Relaxed crystal structures

CeGaSb2 (C2221), relaxed in PBE:
{"group": "C222_1", "cell": {"a": 4.363, "b": 22.36, "c": 4.415}, "sites": [["Ce", "4b", 0, 0.1383, 0.25], ["Ga", "4a", 0.1529, 0, 0], ["Sb", "4b", 0, 0.4064, 0.25], ["Sb", "4b", 0, 0.7502, 0.25]]}
